Relaxed surfaces of Nb3GaSi5 (P3121)

Miller indices refer to the conventional cell with roughly a = 8.4 Å, c = 6.7 Å. A slab's termination, or an adsorbate's site, needn't be the most stable one. Unless it was free, the lattice is the bulk crystal's, which may come from another functional.

A (0001) slab (6 Ga, 18 Nb and 30 Si atoms), relaxed in r2SCAN:
54
Lattice="8.3508 0 0 -4.1754 7.232 0 0 0 25.9367" pbc="T T F"
Ga 1.986 3.68 7.349
Si 6.261 1.199 7.434
Si -0.75 3.525 7.413
Si 3.572 5.94 7.442
Nb 0.665 6.05 7.391
Nb 0.604 1.1 7.539
Si 3.682 1.22 7.464
Nb 4.929 3.602 7.529
Si -2.162 5.996 7.461
Si -0.061 2.407 9.632
Nb 2.774 2.43 9.638
Nb -1.373 4.79 9.634
Si 1.466 4.884 9.611
Si 1.481 0.002 9.652
Si 5.644 2.385 9.662
Si 4.114 4.773 9.654
Ga -0.015 7.201 9.651
Nb 2.869 7.224 9.664
Nb 0.69 3.648 11.803
Nb 4.829 6.079 11.85
Si 2.101 1.176 11.858
Nb 4.84 1.203 11.896
Si -0.734 1.273 11.866
Ga 6.251 3.601 11.878
Si 3.461 3.679 11.864
Si 2.092 5.978 11.858
Si -0.763 6.079 11.861
Nb 0.665 6.029 14.04
Nb 0.654 1.153 14.087
Si 3.412 1.153 14.076
Si 6.267 1.254 14.079
Si -0.714 3.553 14.072
Ga 2.075 3.631 14.059
Nb 4.865 3.584 14.134
Si 3.441 5.959 14.071
Si -2.074 6.056 14.079
Ga 4.16 0.031 16.286
Nb 7.044 0.008 16.272
Si 5.641 2.348 16.325
Nb 2.802 2.442 16.302
Si -0.061 2.459 16.282
Nb -1.401 4.802 16.298
Si 1.469 4.847 16.275
Si 4.114 4.825 16.304
Si -2.694 7.23 16.285
Nb 0.754 3.63 18.408
Nb 4.78 6.132 18.397
Si 2.013 1.236 18.476
Nb 4.841 1.182 18.546
Si -0.603 1.292 18.495
Si 3.426 3.707 18.524
Si -0.494 6.012 18.472
Si 2.086 6.033 18.502
Ga 6.161 3.552 18.587

A (10-10) slab (6 Ga, 18 Nb and 30 Si atoms), relaxed in r2SCAN with the first 18 atoms held:
54
Lattice="6.6445 0 0 0 8.3508 0 0 0 28.1332" pbc="T T F"
Ga 4.43 0.012 12.241
Si 4.43 2.709 12.241
Nb 4.43 5.505 12.241
Si 6.631 0.756 13.402
Si 2.205 2.056 13.41
Nb 0 3.511 13.392
Nb 2.174 7.677 13.449
Si 2.215 4.909 13.511
Si 6.635 6.248 13.492
Si 4.416 6.89 14.622
Nb 4.388 1.378 14.67
Si 4.439 4.222 14.661
Si 0.013 4.88 15.783
Ga 2.215 6.257 15.846
Nb 6.603 7.646 15.836
Si 2.202 0.705 15.931
Ga 0 2.082 15.868
Nb 2.256 3.47 15.878
Si 4.34 2.992 7.516
Nb 4.335 5.512 7.53
Si 4.696 8.004 7.626
Ga 2.192 2.177 8.486
Ga 0.013 6.248 8.482
Si 0.106 0.65 8.636
Nb 6.55 3.467 8.715
Si 2.183 4.938 8.743
Nb 2.336 7.664 8.743
Nb 4.469 1.366 9.709
Si 4.393 4.237 9.82
Si 4.474 6.821 9.887
Si 6.632 4.906 10.951
Si 2.228 6.253 10.976
Nb 0.053 7.666 11.038
Si 2.231 0.773 11.077
Si 0.005 2.042 11.063
Nb 2.207 3.513 11.095
Si 4.436 0.058 17.086
Si 4.422 2.706 17.132
Nb 4.473 5.547 17.086
Si 0.002 0.744 18.201
Si 2.206 2.055 18.222
Nb 0.04 3.507 18.267
Si 2.231 4.922 18.316
Si 0.019 6.221 18.305
Nb 2.199 7.675 18.304
Nb 4.418 1.329 19.491
Si 4.416 6.947 19.471
Ga 4.453 4.163 19.633
Si 0.048 4.992 20.545
Si 2.214 6.169 20.538
Nb 0.058 7.658 20.523
Si 2.145 0.738 20.649
Si 0.005 2.064 20.629
Nb 2.084 3.465 20.58

A (30-31) slab (15 Ga, 45 Nb and 75 Si atoms), relaxed in r2SCAN:
135
Lattice="8.3508 0 0 4.1754 21.2049 0 0 0 24.7305" pbc="T T F"
Si 3.466 5.803 7.484
Nb 9.033 5.827 7.53
Si 7.633 12.974 7.487
Ga 6.356 19.69 7.456
Si 11.898 19.987 7.458
Si 6.365 5.731 7.641
Si 10.546 12.78 7.649
Nb 4.888 12.945 7.597
Nb 9.094 19.878 7.566
Ga 4.204 10.397 7.734
Si 5.419 3.375 7.838
Si 9.563 10.422 7.85
Nb 2.779 3.337 7.875
Nb 6.943 10.493 7.893
Si 5.315 17.393 7.919
Si 8.43 17.47 7.918
Nb 11.035 17.553 7.877
Si 8.517 3.355 7.964
Ga 6.255 0.864 8.098
Si 2.097 7.783 8.228
Si 7.579 7.913 8.21
Si 6.245 14.95 8.239
Si 3.363 14.967 8.211
Nb 0.76 0.833 8.296
Si 3.423 0.771 8.268
Nb 4.861 7.828 8.257
Nb 9.054 14.951 8.307
Si 7.667 5.046 9.68
Si 3.433 12.059 9.682
Nb 9.012 12.127 9.729
Si 7.625 19.16 9.688
Ga 2.129 5.015 9.782
Nb 4.894 5.001 9.757
Si 6.296 12.077 9.799
Nb 4.869 19.2 9.781
Si 10.499 19.156 9.797
Si 4.127 2.511 10.037
Nb 6.979 2.534 10.014
Nb 2.783 9.507 9.987
Si 5.638 9.609 10.05
Si 8.268 9.596 10.045
Nb 6.989 16.627 10.036
Si 1.495 2.528 10.14
Ga 4.118 16.66 10.088
Si 9.82 16.67 10.118
Si 2.135 0.072 10.405
Ga 6.298 7.135 10.437
Si 10.487 14.19 10.4
Nb 4.854 0.014 10.5
Si 7.604 0.033 10.521
Nb 9.058 7.124 10.509
Nb 4.844 14.125 10.462
Si 3.473 7.062 10.556
Si 7.612 14.149 10.553
Si 7.659 11.299 11.949
Si 3.466 4.204 11.957
Si 6.308 4.161 12.015
Nb 9.047 4.224 12.031
Nb 4.899 11.218 11.976
Ga 10.453 11.229 11.973
Si 6.285 18.291 12.017
Nb 9.033 18.343 11.963
Si 11.784 18.332 11.973
Si 4.105 8.763 12.35
Si 5.626 15.836 12.345
Nb 2.846 1.698 12.365
Si 5.643 1.698 12.365
Ga 8.33 1.698 12.365
Nb 6.956 8.82 12.363
Si 9.801 8.764 12.386
Si 8.281 15.837 12.381
Nb 11.132 15.78 12.368
Si 2.11 6.31 12.713
Nb 4.871 20.376 12.7
Si 10.483 20.44 12.715
Nb 4.858 6.257 12.767
Si 7.609 6.268 12.758
Si 3.483 13.301 12.781
Ga 6.277 13.372 12.757
Nb 9.075 13.382 12.755
Si 7.642 20.396 12.774
Nb 4.854 3.381 14.23
Si 7.604 3.362 14.21
Si 3.436 10.451 14.178
Nb 4.883 17.476 14.221
Si 7.649 17.538 14.174
Si 2.135 3.324 14.326
Si 6.312 10.41 14.331
Nb 9.02 10.475 14.269
Ga 10.474 17.465 14.293
Si 1.495 0.868 14.591
Si 5.645 7.93 14.612
Ga 8.293 7.94 14.642
Si 4.127 0.883 14.693
Nb 6.979 0.861 14.716
Nb 2.813 7.973 14.694
Si 4.093 15.003 14.685
Si 9.814 14.991 14.681
Nb 6.959 15.093 14.744
Si 6.324 5.444 14.933
Nb 9.044 5.4 14.949
Si 10.471 12.523 14.931
Ga 6.304 19.585 14.948
Si 3.449 5.441 15.042
Nb 4.836 12.473 15.001
Si 7.609 12.541 15.049
Nb 9.069 19.599 14.974
Si 11.842 19.555 15.05
Nb 0.76 2.562 16.435
Nb 4.879 9.649 16.424
Si 3.422 2.624 16.463
Si 7.539 9.632 16.519
Si 2.07 9.651 16.492
Si 3.403 16.687 16.521
Si 6.273 16.817 16.503
Nb 9.036 16.773 16.474
Ga 6.255 2.531 16.633
Si 0.167 0.04 16.767
Si 4.255 7.13 16.812
Si 9.49 7.206 16.811
Nb 11.119 14.107 16.838
Si 5.419 0.02 16.892
Nb 2.779 0.058 16.855
Nb 6.86 7.048 16.853
Si 5.389 14.177 16.881
Ga 8.381 14.203 16.996
Nb 9.063 11.655 17.134
Si 6.371 11.819 17.082
Si 10.54 18.868 17.089
Nb 4.918 4.722 17.164
Si 3.457 11.626 17.243
Nb 4.858 18.773 17.2
Si 7.642 18.798 17.247
Si 7.723 4.613 17.272
Ga 2.18 4.91 17.275

A (03-31) slab (15 Ga, 45 Nb and 75 Si atoms), relaxed in r2SCAN:
135
Lattice="8.3508 0 0 -4.1754 21.2049 0 0 0 24.6919" pbc="T T F"
Ga 6.402 9.53 7.234
Si 2.08 2.475 7.449
Si 2.13 16.69 7.509
Si 4.999 2.393 7.623
Nb 7.665 2.481 7.593
Si 0.779 9.435 7.642
Nb 3.542 9.437 7.573
Nb -0.644 16.631 7.574
Si 4.988 16.491 7.652
Ga -0.203 21.097 7.682
Si -0.235 7.087 7.811
Nb 5.493 7.104 7.841
Si 7.016 0.019 7.93
Nb 1.258 0.051 7.879
Si 2.858 6.992 7.911
Si 3.964 14.111 7.861
Si -1.318 14.168 7.891
Nb 1.31 14.271 7.917
Ga 2.105 11.695 8.002
Si 0.722 4.507 8.14
Si 4.864 11.559 8.139
Nb 3.49 4.471 8.219
Si 6.159 4.555 8.192
Nb -0.666 11.674 8.23
Si -2.155 18.701 8.227
Si 0.754 18.653 8.242
Nb 3.55 18.709 8.214
Nb 3.511 1.688 9.73
Si 6.222 1.693 9.693
Si 2.078 8.72 9.664
Si 0.749 1.665 9.793
Nb -0.655 8.74 9.798
Si 4.976 8.715 9.78
Ga -2.088 15.802 9.754
Si 0.729 15.826 9.844
Nb 3.483 15.781 9.787
Nb 1.316 6.201 9.987
Si 6.858 6.256 10.022
Nb 5.545 13.252 9.955
Si -1.491 20.412 10.024
Ga 4.197 6.238 10.087
Si 0.063 13.346 10.08
Si 2.687 13.299 10.058
Nb 1.36 20.405 10.053
Si 4.244 20.394 10.099
Si 0.764 10.881 10.329
Nb -0.679 3.768 10.401
Si 4.926 3.785 10.396
Nb 3.496 10.777 10.399
Si -3.459 17.936 10.363
Si 2.071 3.728 10.488
Si -2.114 10.807 10.458
Nb -0.712 17.941 10.467
Ga 2.085 17.904 10.496
Ga 2.082 0.849 11.975
Si 4.872 0.823 12.034
Nb 7.643 0.805 11.984
Si 0.737 7.875 11.991
Si 6.246 7.929 11.952
Nb 3.513 7.952 11.992
Si 4.937 14.939 12.012
Si 2.093 14.982 11.972
Nb -0.652 14.966 12.058
Si 0.048 5.409 12.337
Si 2.695 5.437 12.306
Si -1.49 12.492 12.346
Nb 1.319 12.492 12.346
Ga 4.173 12.492 12.346
Nb -2.809 19.531 12.321
Nb 5.541 5.453 12.371
Si 2.695 19.547 12.386
Si 0.048 19.576 12.355
Nb -0.651 10.019 12.634
Ga 6.257 2.931 12.716
Si 0.697 2.956 12.659
Nb 3.468 2.974 12.708
Si 2.093 10.003 12.719
Si 4.937 10.045 12.68
Nb 3.513 17.033 12.7
Si -2.104 17.056 12.74
Si 0.737 17.109 12.701
Si 6.247 0.052 14.204
Nb -0.712 7.043 14.224
Ga 2.085 7.08 14.195
Si -2.114 14.177 14.234
Nb 3.497 0.012 14.291
Si 4.892 7.049 14.329
Nb 3.496 14.207 14.294
Si -3.425 21.2 14.296
Si 0.764 14.103 14.362
Nb 1.36 4.58 14.639
Si 4.244 4.591 14.593
Si 0.063 11.638 14.612
Si 2.686 11.686 14.634
Ga 4.197 18.747 14.604
Si 6.859 4.573 14.668
Nb 5.545 11.733 14.737
Si -1.493 18.729 14.67
Nb 1.316 18.784 14.705
Si 0.729 9.159 14.848
Si 4.925 2.114 14.899
Nb 3.483 9.203 14.905
Ga 6.264 9.182 14.938
Nb -0.655 16.245 14.894
Si 4.976 16.27 14.912
Si 2.047 2.087 14.999
Nb 7.686 2.092 14.962
Si 2.078 16.264 15.027
Si 0.754 6.331 16.449
Nb 3.55 6.275 16.478
Si 6.196 6.284 16.465
Nb -0.665 13.31 16.462
Si -2.192 20.43 16.5
Nb 3.491 20.514 16.473
Si 4.863 13.426 16.553
Si 0.723 20.478 16.552
Ga 2.105 13.29 16.691
Nb 5.434 3.729 16.813
Si 2.841 3.761 16.761
Nb 1.31 10.714 16.776
Si -1.317 10.817 16.801
Si 3.964 10.873 16.831
Si 2.857 17.992 16.78
Nb -2.857 17.88 16.851
Si -0.235 17.898 16.881
Ga -0.203 3.888 17.011
Si 4.989 8.494 17.039
Nb 3.49 1.299 17.099
Si 0.824 1.387 17.069
Nb -0.643 8.353 17.117
Nb 3.543 15.547 17.118
Si 0.779 15.551 17.051
Si 6.255 1.305 17.243
Si 2.13 8.295 17.183
Ga -1.949 15.454 17.457

A (11-20) slab (9 Ga, 27 Nb and 45 Si atoms), relaxed in r2SCAN with the first 30 atoms held:
81
Lattice="6.6445 0 0 0 14.464 0 0 0 27.3062" pbc="T T F"
Nb 2.215 0 11.615
Nb 2.256 4.803 11.565
Nb 2.174 9.661 11.565
Si 0 1.27 12.21
Si 4.443 3.542 12.239
Si 0.013 6.071 12.188
Si 4.416 8.393 12.188
Si 6.631 10.922 12.239
Si 4.43 13.194 12.21
Si 2.224 2.42 12.897
Ga 2.215 7.232 12.931
Si 2.205 12.044 12.897
Nb 4.43 1.151 13.608
Nb 0.041 3.637 13.649
Nb 4.471 6.024 13.617
Nb 6.603 8.44 13.617
Nb 4.388 10.827 13.649
Nb 0 13.313 13.608
Si 2.215 0 14.411
Si 2.228 4.851 14.404
Si 2.202 9.613 14.404
Ga 4.43 3.627 15.038
Si 0.009 5.981 15.047
Si 4.42 8.483 15.047
Ga 0 10.837 15.038
Si 6.635 1.17 15.063
Si 4.439 13.294 15.063
Nb 2.174 2.429 15.741
Nb 2.256 12.035 15.741
Nb 2.215 7.232 15.79
Nb 2.135 11.939 7.645
Nb 2.285 7.243 7.653
Si 4.477 6.086 8.028
Si 6.586 13.133 7.981
Si 0.121 8.359 8.15
Si 4.365 10.94 8.196
Si 4.059 1.342 8.522
Si 0.373 3.483 8.572
Ga 2.057 14.397 8.67
Si 2.336 4.922 8.772
Si 2.243 9.609 8.764
Nb 4.464 8.4 9.411
Nb 0.049 10.842 9.429
Nb 4.396 13.332 9.435
Nb 6.514 1.166 9.46
Nb 4.464 3.644 9.464
Nb 0.06 6.02 9.454
Si 2.219 2.36 10.232
Si 2.251 7.245 10.293
Si 2.198 12.075 10.29
Si 6.629 13.204 10.845
Si 4.448 6.086 10.87
Si 0.009 8.367 10.885
Ga 4.431 10.889 10.858
Si 4.435 1.258 10.965
Ga 6.619 3.599 10.984
Si 4.437 1.161 16.31
Si 4.441 5.958 16.293
Si 0.015 13.324 16.265
Si 6.615 3.704 16.372
Si 6.623 8.519 16.389
Si 4.452 10.749 16.432
Si 2.228 9.649 17.013
Ga 2.273 0.005 17.146
Si 2.18 4.815 17.058
Nb 6.579 1.251 17.779
Nb 4.445 3.583 17.829
Nb 6.537 6.103 17.792
Nb 4.381 8.342 17.786
Nb 0.088 10.899 17.811
Nb 4.59 13.218 17.807
Si 2.225 2.356 18.469
Si 2.365 11.977 18.527
Si 2.064 7.335 18.551
Si 0.403 13.377 18.716
Si 4.221 1.082 18.849
Si 4.033 5.893 18.76
Ga 0.307 3.812 19.028
Si 6.554 8.607 19.253
Ga 4.523 10.688 19.364
Nb 2.115 9.648 19.665

A (11-21) slab (9 Ga, 27 Nb and 45 Si atoms), relaxed in r2SCAN with the first 33 atoms held:
81
Lattice="10.6717 0 0 0.8698 10.6362 0 0 0 25.4616" pbc="T T F"
Si 0.625 2.155 10.925
Ga 5.776 0.391 10.988
Si 2.509 3.903 11.005
Si 8.043 5.685 10.951
Si 9.939 7.458 11.001
Si 4.779 9.22 10.983
Si 8.224 0.982 11.623
Si 4.942 4.555 11.636
Si 1.666 8.132 11.638
Si 3.594 1.734 12.118
Nb 9.058 3.402 12.147
Si 10.942 5.267 12.147
Nb 5.855 6.961 12.135
Si 7.7 8.824 12.13
Nb 2.575 10.565 12.165
Nb 2.75 5.837 12.74
Nb 6.093 2.313 12.784
Nb 10.173 9.375 12.804
Si 10.12 1.192 13.348
Nb 1.396 2.929 13.299
Nb 8.794 6.539 13.314
Ga 3.618 8.266 13.345
Si 6.864 4.735 13.372
Nb 5.559 10.069 13.37
Si 7.167 0.062 13.895
Ga 3.887 3.582 13.919
Si 0.634 7.128 13.884
Si 2.534 0.634 14.536
Si 8.046 2.397 14.518
Ga 9.913 4.203 14.524
Si 4.762 5.967 14.461
Si 6.646 7.715 14.54
Si 1.508 9.497 14.487
Si 7.99 0.225 7.376
Si 7.665 8.786 7.474
Si 3.137 1.217 7.644
Si 0.787 0.754 8.203
Si 5.021 7.793 8.228
Si 8.172 4.367 8.324
Nb 5.814 10.284 8.593
Nb 1.738 3.17 8.694
Nb 9.025 6.871 8.667
Si 6.718 1.487 8.839
Si 3.588 4.989 8.754
Si 11.111 8.399 8.776
Nb 9.266 1.988 9.172
Nb 2.874 9.15 9.212
Nb 6.05 5.594 9.318
Ga 10.234 4.49 9.632
Nb 4.598 2.733 9.774
Si 6.855 8.026 9.834
Nb 8.836 9.672 9.807
Nb 1.469 6.249 9.885
Si 2.696 0.927 9.955
Si 7.144 3.345 10.328
Si 3.891 6.915 10.337
Ga 11.289 10.4 10.363
Si 4.929 1.349 15.225
Si 1.69 4.842 15.182
Si 9.079 8.408 15.192
Si 0.278 2.004 15.507
Si 7.73 5.597 15.516
Si 4.375 9.111 15.606
Nb 9.148 0.14 15.707
Nb 2.573 7.222 15.74
Nb 5.908 3.744 15.756
Nb 6.818 9.619 16.229
Nb 2.683 2.485 16.336
Nb 10.169 6.066 16.331
Si 3.67 4.911 16.697
Nb 8.785 3.274 16.832
Nb 5.511 6.777 16.777
Si 11.047 8.458 16.787
Nb 2.202 10.364 16.793
Ga 6.913 1.366 16.909
Si 3.933 0.335 17.332
Si 0.706 3.964 17.307
Ga 8.171 7.644 17.51
Si 10.651 1.671 17.834
Si 7.379 5.204 17.803
Ga 4.037 8.646 18.055

A (02-21) slab (12 Ga, 36 Nb and 60 Si atoms), relaxed in r2SCAN:
108
Lattice="8.3508 0 0 -4.1754 15.1295 0 0 0 26.5689" pbc="T T F"
Ga 2.074 5.617 7.491
Si -1.339 8.138 7.494
Si 3.956 8.195 7.479
Si 2.153 10.694 7.514
Si 5.329 4.486 7.632
Nb -0.748 5.653 7.632
Nb 1.32 8.245 7.552
Si 4.951 10.521 7.621
Nb -0.653 10.626 7.584
Ga -0.244 14.982 8.321
Si 0.749 12.528 8.533
Si -2.173 12.582 8.531
Nb 3.531 12.618 8.543
Nb 1.243 0.04 8.573
Si 7.007 0.035 8.588
Si 1.926 2.528 8.587
Si 5.023 2.267 8.654
Nb 7.608 2.564 8.678
Nb 5.598 6.903 9.398
Nb 3.468 4.383 9.537
Si 0.721 4.513 9.507
Si 2.779 6.983 9.535
Si 0.116 7.04 9.588
Ga -2.109 9.472 9.595
Si 0.732 9.502 9.686
Nb 3.468 9.501 9.654
Si 6.232 4.454 9.835
Si 4.89 11.522 10.537
Nb 3.5 1.404 10.606
Nb -0.726 11.495 10.624
Si -1.491 14.013 10.56
Nb 1.356 14.011 10.578
Si 4.231 13.997 10.642
Si 0.726 1.351 10.715
Si 6.231 1.392 10.651
Ga 2.077 11.474 10.678
Nb -0.677 3.334 11.685
Si 2.069 3.293 11.739
Si 4.9 3.317 11.703
Nb 1.348 5.823 11.698
Ga 4.187 5.821 11.667
Si 4.929 8.306 11.703
Si 2.088 8.358 11.666
Si -1.456 5.865 11.764
Nb -0.669 8.337 11.751
Ga 2.079 0.229 12.724
Si 0.734 10.328 12.706
Nb -2.793 12.8 12.72
Si 0.065 12.831 12.728
Si 4.872 0.18 12.794
Nb 7.642 0.18 12.761
Si -2.133 10.271 12.772
Nb 3.501 10.273 12.755
Si 2.714 12.813 12.77
Si 0.697 2.199 13.775
Nb 3.466 2.199 13.808
Ga 6.254 2.151 13.845
Si 0.065 4.678 13.841
Si 2.714 4.696 13.798
Nb 5.557 4.709 13.849
Nb 3.501 7.236 13.814
Si 6.218 7.238 13.796
Si 0.734 7.18 13.863
Nb -0.669 9.172 14.818
Si -1.456 11.644 14.805
Si 2.069 14.216 14.83
Si 2.088 9.15 14.903
Si 4.929 9.203 14.866
Nb 1.348 11.685 14.871
Ga 4.187 11.688 14.902
Si -3.451 14.191 14.866
Nb -0.677 14.175 14.884
Si 2.055 0.988 15.918
Si 4.901 1.029 15.854
Si 4.231 3.512 15.927
Nb -0.726 6.014 15.945
Ga 2.077 6.035 15.89
Nb 7.675 0.975 15.963
Nb 1.356 3.498 15.991
Si 6.859 3.495 16.009
Si 4.89 5.986 16.032
Si -2.118 13.054 16.734
Si 0.732 8.007 16.883
Nb 3.468 8.008 16.915
Ga -2.109 8.037 16.974
Si 0.116 10.469 16.981
Si 2.779 10.525 17.034
Nb 3.468 13.126 17.032
Si 0.721 12.996 17.062
Nb -2.753 10.605 17.171
Si 0.847 0.112 17.915
Nb -0.743 14.945 17.891
Si 2.832 2.344 17.981
Nb 5.419 2.339 17.996
Nb 3.531 4.891 18.026
Si 6.178 4.926 18.038
Si 0.749 4.981 18.036
Si 1.926 14.98 17.982
Ga -0.244 2.527 18.248
Si 4.951 6.988 18.947
Nb -0.748 11.856 18.937
Si -3.022 13.023 18.937
Nb -0.653 6.883 18.985
Nb 1.32 9.264 19.017
Si 2.153 6.815 19.055
Si 3.956 9.314 19.09
Si -1.339 9.371 19.075
Ga 2.074 11.892 19.078

A (20-21) slab (12 Ga, 36 Nb and 60 Si atoms), relaxed in r2SCAN:
108
Lattice="8.3508 0 0 4.1754 15.1295 0 0 0 26.521" pbc="T T F"
Ga 2.477 8.424 7.425
Si 9.597 12.066 7.438
Si 4.298 12.02 7.543
Nb 6.96 12.012 7.484
Nb 4.841 14.524 7.505
Si 7.646 14.504 7.455
Nb 4.931 9.519 7.623
Si 10.516 14.427 7.597
Si 7.573 9.469 7.665
Ga 4.197 3.921 8.362
Si 2.079 1.224 8.487
Nb 4.843 1.284 8.538
Si 7.563 1.347 8.479
Si 1.199 3.851 8.47
Nb 6.932 3.935 8.548
Si 2.225 6.164 8.609
Nb 4.846 6.508 8.635
Si 7.463 6.461 8.612
Nb 11.167 10.861 9.424
Si 6.276 8.418 9.543
Si 8.36 10.893 9.503
Si 11.822 13.411 9.514
Nb 9.002 8.321 9.59
Si 5.699 10.904 9.625
Ga 6.297 13.396 9.604
Nb 9.057 13.398 9.588
Si 3.438 8.356 9.742
Nb 2.777 2.679 10.466
Si 8.268 2.75 10.54
Nb 0.689 0.233 10.648
Ga 6.292 0.268 10.576
Si 5.628 2.769 10.558
Si 3.429 5.248 10.576
Nb 8.997 5.327 10.571
Si 3.464 0.172 10.687
Si 6.27 5.246 10.676
Si 7.636 12.277 11.636
Si 2.111 7.203 11.653
Nb 4.823 7.168 11.689
Nb 7.034 9.728 11.695
Si 9.817 9.709 11.666
Ga 4.173 9.752 11.71
Si 10.477 12.204 11.67
Nb 4.853 12.291 11.716
Si 7.602 7.185 11.764
Si 1.46 1.58 12.735
Si 4.124 1.592 12.692
Nb 6.971 1.646 12.731
Ga 2.091 4.084 12.689
Nb 4.893 4.079 12.71
Si 7.642 4.17 12.668
Si 6.28 14.222 12.695
Nb 9.022 14.176 12.788
Si 11.753 14.182 12.775
Si 3.402 11.109 13.746
Nb 9.022 11.114 13.733
Ga 6.266 6.077 13.832
Nb 9.068 6.082 13.811
Nb 2.796 8.515 13.79
Si 5.636 8.581 13.786
Si 8.299 8.569 13.829
Si 6.28 11.068 13.826
Si 3.467 5.991 13.853
Nb 2.859 0.433 14.826
Ga 8.348 0.409 14.811
Si 3.427 2.976 14.757
Nb 8.998 2.993 14.832
Nb 4.853 13 14.805
Si 5.642 0.452 14.855
Si 6.287 2.958 14.868
Si 7.636 13.013 14.885
Si 10.477 13.086 14.851
Si 2.095 4.915 15.845
Si 7.639 9.989 15.834
Si 7.604 4.913 15.945
Nb 4.864 9.928 15.873
Ga 10.467 9.893 15.945
Nb 4.821 4.834 15.95
Si 4.092 7.411 15.981
Si 9.804 7.392 15.963
Nb 6.953 7.482 16.055
Si 7.613 1.805 16.779
Nb 4.827 1.84 16.931
Ga 6.297 11.894 16.917
Nb 9.057 11.892 16.933
Si 5.699 14.387 16.896
Si 2.1 1.743 16.978
Si 3.471 11.879 17.007
Si 8.36 14.397 17.018
Nb 11.167 14.43 17.097
Si 3.287 3.7 17.909
Nb 9.022 3.653 17.886
Si 6.4 3.997 17.912
Nb 2.757 6.226 17.973
Si 3.388 8.814 18.042
Si 6.254 8.937 18.034
Nb 9.019 8.877 17.983
Si 5.374 6.31 18.051
Ga 8.373 6.24 18.159
Nb 0.756 0.642 18.898
Si 3.397 0.692 18.856
Si 10.516 10.863 18.924
Nb 4.841 10.766 19.016
Si 4.298 13.271 18.978
Nb 6.96 13.279 19.037
Ga 6.652 1.737 19.096
Si 7.646 10.786 19.066
Si 9.597 13.224 19.083

A (10-11) slab (9 Ga, 27 Nb and 45 Si atoms), relaxed in r2SCAN with the first 27 atoms held:
81
Lattice="8.3508 0 0 4.1754 9.821 0 0 0 28.6872" pbc="T T F"
Si 3.442 0.105 12.283
Ga 6.269 3.339 12.32
Si 6.295 0.038 12.358
Nb 0.673 0.087 12.356
Si 3.471 3.268 12.367
Nb 9.056 3.344 12.371
Nb 2.797 5.676 13.124
Si 5.636 5.73 13.113
Si 8.304 5.717 13.156
Si 2.103 1.596 13.934
Nb 9.015 8.143 13.921
Si 11.77 8.127 13.918
Nb 4.84 1.516 13.995
Si 7.595 1.532 13.998
Si 6.278 8.063 13.982
Si 4.128 3.943 14.76
Si 9.811 3.929 14.803
Nb 6.972 3.983 14.791
Nb 4.88 6.315 15.544
Si 7.646 6.392 15.548
Ga 10.445 6.32 15.596
Nb 4.849 9.572 15.56
Si 7.617 9.554 15.633
Si 10.47 9.622 15.558
Nb 2.846 2.167 16.404
Si 5.642 2.167 16.404
Ga 8.338 2.167 16.404
Ga 10.733 7.695 7.096
Si 10.538 5.183 7.529
Si 7.351 5.21 7.571
Nb 4.78 5.471 7.577
Nb 4.867 8.591 7.636
Si 7.547 8.559 7.662
Nb 2.788 1.199 8.228
Si 5.428 1.357 8.195
Si 8.437 1.237 8.349
Si 3.443 3.611 8.981
Si 6.257 3.559 9.003
Nb 9.007 3.7 9.028
Si 6.275 6.919 9.048
Nb 8.961 6.846 9.138
Si 3.387 6.796 9.233
Si 8.368 9.322 9.828
Nb 11.171 9.305 9.771
Si 5.662 9.258 9.945
Si 7.626 1.871 10.647
Ga 2.087 1.82 10.69
Nb 4.874 1.85 10.684
Nb 4.814 5.051 10.703
Si 10.458 5.098 10.661
Si 7.593 5.039 10.754
Ga 4.169 7.5 11.535
Nb 7.039 7.489 11.517
Si 9.824 7.485 11.508
Si 3.432 4.596 17.149
Si 6.281 4.538 17.228
Nb 9.004 4.595 17.231
Ga 6.274 7.849 17.213
Si 3.489 7.81 17.273
Nb 9.068 7.848 17.258
Si 1.485 0.398 17.981
Si 4.174 0.385 18.055
Nb 6.981 0.371 18.136
Si 7.605 2.851 18.721
Nb 4.827 2.827 18.822
Si 7.586 6.053 18.838
Si 10.447 6.077 18.779
Si 2.083 2.713 18.874
Nb 4.829 5.973 18.87
Nb 6.958 8.459 19.682
Si 9.753 8.294 19.753
Si 4.174 8.396 19.765
Nb 0.719 1.004 20.317
Si 3.406 1.07 20.264
Si 3.304 4.243 20.379
Nb 9.019 4.268 20.351
Si 6.389 4.512 20.436
Ga 6.593 1.951 20.846
Nb 2.818 6.567 21.165
Ga 8.289 6.685 21.283
Si 5.436 6.838 21.302
